Relaxed crystal structures

Ba2LaAg5Se6 (C2/m), relaxed in r2SCAN:
{"group": "C2/m", "cell": {"a": 14.497, "b": 4.434, "c": 11.59, "beta": 93.61}, "sites": [["Ag", "2a", 0, 0, 0], ["Ag", "4i", 0.0233, 0, 0.2517], ["Ag", "4i", 0.3651, 0, 0.0323], ["Ba", "4i", 0.2493, 0, 0.7116], ["La", "2d", 0, 0.5, 0.5], ["Se", "4i", 0.1347, 0, 0.4482], ["Se", "4i", 0.1609, 0, 0.0971], ["Se", "4i", 0.4169, 0, 0.2555]]}

Sr2YAg5Se6 (C2/m), relaxed in r2SCAN:
{"group": "C2/m", "cell": {"a": 14.201, "b": 4.22, "c": 11.591, "beta": 95.6}, "sites": [["Ag", "2a", 0, 0, 0], ["Ag", "4i", 0.0163, 0, 0.2483], ["Ag", "4i", 0.3584, 0, 0.0399], ["Sr", "4i", 0.2564, 0, 0.6977], ["Y", "2d", 0, 0.5, 0.5], ["Se", "4i", 0.1312, 0, 0.4508], ["Se", "4i", 0.1612, 0, 0.1099], ["Se", "4i", 0.4026, 0, 0.2688]]}

Ba2LaAg5S6 (C2/m), relaxed in r2SCAN:
{"group": "C2/m", "cell": {"a": 14.033, "b": 4.266, "c": 11.261, "beta": 94.75}, "sites": [["Ag", "2a", 0, 0, 0], ["Ag", "4i", 0.0195, 0, 0.2533], ["Ag", "4i", 0.3563, 0, 0.0358], ["Ba", "4i", 0.251, 0, 0.709], ["La", "2d", 0, 0.5, 0.5], ["S", "4i", 0.1322, 0, 0.4477], ["S", "4i", 0.1581, 0, 0.0996], ["S", "4i", 0.414, 0, 0.2574]]}

Sr2Ag5ScS6 (C2/m), relaxed in r2SCAN:
{"group": "C2/m", "cell": {"a": 13.564, "b": 3.977, "c": 11.224, "beta": 97.07}, "sites": [["Ag", "2a", 0, 0, 0], ["Ag", "4i", 0.0114, 0, 0.2483], ["Ag", "4i", 0.3506, 0, 0.0504], ["Sr", "4i", 0.2601, 0, 0.6903], ["Sc", "2d", 0, 0.5, 0.5], ["S", "4i", 0.1219, 0, 0.4535], ["S", "4i", 0.1597, 0, 0.1136], ["S", "4i", 0.4, 0, 0.283]]}

Ba2YAg5Se6 (C2/m), relaxed in r2SCAN:
{"group": "C2/m", "cell": {"a": 14.411, "b": 4.357, "c": 11.557, "beta": 94.07}, "sites": [["Ag", "2a", 0, 0, 0], ["Ag", "4i", 0.0226, 0, 0.2495], ["Ag", "4i", 0.3652, 0, 0.0387], ["Ba", "4i", 0.2527, 0, 0.7063], ["Y", "2d", 0, 0.5, 0.5], ["Se", "4i", 0.1279, 0, 0.4529], ["Se", "4i", 0.1616, 0, 0.0976], ["Se", "4i", 0.4152, 0, 0.2651]]}
